Relaxed point defects in SbAs2Mg3Li3 (Imm2)

Each is one defect in a periodic cell, named by the atoms that it adds and removes. Nearby atoms may have rearranged, and its site needn't be the most stable one. Unless it was free, the lattice is the bulk crystal's, which may come from another functional.

One As vacancy (As11Li18Mg18Sb6, charge -1, atomic moments summing to 0.5 μB), relaxed in HSE06:
53
Lattice="-6.6873 -6.6782 -3.1572 -8.9165 0 6.3145 -2.2291 6.6782 -9.4717" pbc="T T T"
As -6.648 2.227 -9.46
Mg -11.174 0.01 -8.045
Mg -6.656 0.003 -8.005
Li -8.92 2.276 -7.992
Li -8.897 -2.273 -7.884
Li -4.429 2.297 -7.899
Mg -6.676 4.367 -7.85
Sb -13.384 -0.019 -6.303
Sb -8.938 0.018 -6.337
As -8.906 4.448 -6.329
As -4.446 4.443 -6.322
Li -6.682 -4.429 -4.82
Li -6.687 0.173 -4.828
Li -6.675 4.363 -4.765
Mg -13.396 -2.355 -4.694
Li -15.611 0.038 -4.65
Li -11.143 -0.03 -4.682
Mg -13.324 2.293 -4.67
Mg -8.895 2.33 -4.692
Li -11.125 4.435 -4.75
Mg -4.428 2.333 -4.644
Mg -8.768 -2.197 -4.463
As -15.606 -2.249 -3.158
As -11.206 -2.245 -3.16
As -6.674 2.172 -3.161
As -11.114 2.265 -3.159
Sb -6.684 -6.578 -3.111
As -2.167 2.297 -3.105
Mg -6.717 -0.618 -2.047
Mg -11.129 0.01 -1.707
Mg -2.237 0.025 -1.687
Li -8.959 -6.66 -1.56
Mg -6.699 -4.056 -1.61
Li -13.386 -2.267 -1.562
Li -8.854 2.232 -1.619
Li -4.461 2.295 -1.603
Mg -11.227 -4.403 -1.535
Li -4.261 -2.352 -1.507
Li -9.144 -2.348 -1.507
Mg -11.129 4.39 -1.517
Sb -8.838 -0.036 -0.061
Sb -4.593 -0.027 -0.096
As -8.983 -4.455 -0.026
As -13.419 -4.388 0.045
Sb -13.334 0.014 0.03
Li -11.191 -4.35 1.56
Mg -8.904 -2.337 1.626
Li -11.09 -0.059 1.617
Li -6.702 -0.012 1.631
Mg -8.916 2.292 1.614
Mg -13.511 -2.217 1.852
As -11.094 -2.239 3.184
Mg -6.697 0.014 4.609

One As vacancy (As11Li18Mg18Sb6, charge -3, atomic moments summing to 0.5 μB), relaxed in HSE06:
53
Lattice="-6.6873 -6.6782 -3.1572 -8.9165 0 6.3145 -2.2291 6.6782 -9.4717" pbc="T T T"
As -6.593 2.233 -9.449
Li -8.896 2.277 -8.136
Mg -6.652 0.016 -7.995
Mg -11.164 0.064 -8.038
Li -4.429 2.254 -7.871
Mg -6.632 4.367 -7.853
Li -8.922 -2.284 -7.845
Sb -13.388 0.01 -6.3
Sb -8.927 0.012 -6.328
As -8.867 4.44 -6.348
As -4.429 4.456 -6.303
Sb -4.463 -0.056 -6.234
Li -6.699 -4.507 -4.912
Li -11.104 4.426 -4.759
Li -6.658 4.396 -4.754
Mg -13.426 -2.318 -4.67
Li -11.109 -0.084 -4.664
Li -6.715 0.17 -4.738
Mg -13.304 2.312 -4.658
Mg -8.875 2.331 -4.709
Mg -4.446 2.301 -4.655
Li -15.638 0.098 -4.649
Mg -8.559 -2.272 -4.282
Mg -4.829 -2.34 -4.258
As -15.649 -2.248 -3.153
As -6.679 2.263 -3.16
Sb -6.663 -6.623 -3.131
As -11.265 -2.236 -3.138
As -11.09 2.234 -3.147
As -2.233 2.255 -3.142
Mg -6.666 -3.775 -2.071
Mg -6.719 -0.678 -2.023
Mg -11.174 -0.02 -1.675
Mg -2.224 0.002 -1.702
Li -8.912 -6.588 -1.556
Li -8.841 2.201 -1.618
Li -4.442 2.336 -1.597
Mg -11.21 -4.4 -1.541
Li -13.416 -2.305 -1.547
Li -9.156 -2.308 -1.51
Li -4.23 -2.336 -1.487
Mg -11.138 4.375 -1.529
Sb -4.532 -0.009 -0.06
As -13.409 -4.438 -0.025
As -8.977 -4.42 -0.034
Sb -8.895 -0.031 -0.012
Li -11.23 -4.293 1.542
Mg -8.893 -2.345 1.645
Li -6.692 0.001 1.596
Mg -8.958 2.272 1.614
Li -11.142 -0.085 1.657
As -11.052 -2.256 3.191
Mg -6.688 0.015 4.579

One As vacancy (As11Li18Mg18Sb6, charge -2, atomic moments summing to 0.8 μB), relaxed in HSE06:
53
Lattice="-6.6873 -6.6782 -3.1572 -8.9165 0 6.3145 -2.2291 6.6782 -9.4717" pbc="T T T"
As -6.656 2.243 -9.483
Li -8.912 2.278 -8.056
Mg -11.155 0.04 -8.029
Mg -6.664 0.016 -8.011
Li -8.912 -2.287 -7.862
Li -4.443 2.271 -7.898
Mg -6.659 4.363 -7.846
Sb -13.385 0.006 -6.303
Sb -8.913 -0.005 -6.311
Sb -4.459 -0.03 -6.27
As -8.9 4.436 -6.337
As -4.438 4.449 -6.312
Li -6.702 -4.539 -4.894
Li -6.691 0.179 -4.753
Li -11.138 4.414 -4.754
Mg -13.377 -2.321 -4.674
Li -11.107 -0.063 -4.671
Li -15.631 0.061 -4.66
Mg -13.338 2.314 -4.67
Mg -8.888 2.325 -4.696
Mg -4.445 2.31 -4.666
Li -6.67 4.39 -4.748
Mg -8.535 -2.307 -4.412
Mg -4.868 -2.306 -4.39
As -15.613 -2.246 -3.161
As -11.163 -2.245 -3.158
As -11.114 2.237 -3.158
As -6.672 2.249 -3.152
As -2.225 2.248 -3.154
Sb -6.676 -6.64 -3.132
Mg -6.683 -0.511 -1.961
Mg -6.696 -3.927 -1.88
Mg -11.151 -0.013 -1.691
Mg -2.232 -0.001 -1.703
Li -13.38 -2.296 -1.555
Li -8.844 2.231 -1.614
Li -4.434 2.317 -1.606
Li -8.91 -6.622 -1.538
Mg -11.189 -4.388 -1.525
Li -9.111 -2.304 -1.496
Li -4.275 -2.299 -1.484
Mg -11.13 4.364 -1.527
As -13.409 -4.43 -0.005
As -8.952 -4.425 -0.024
Sb -8.874 -0.022 -0.019
Sb -4.511 0.003 -0.031
Li -11.236 -4.311 1.549
Mg -8.926 -2.334 1.647
Li -11.15 -0.056 1.642
Li -6.693 0 1.616
Mg -8.935 2.289 1.616
As -11.141 -2.247 3.172
Mg -6.69 0.002 4.592
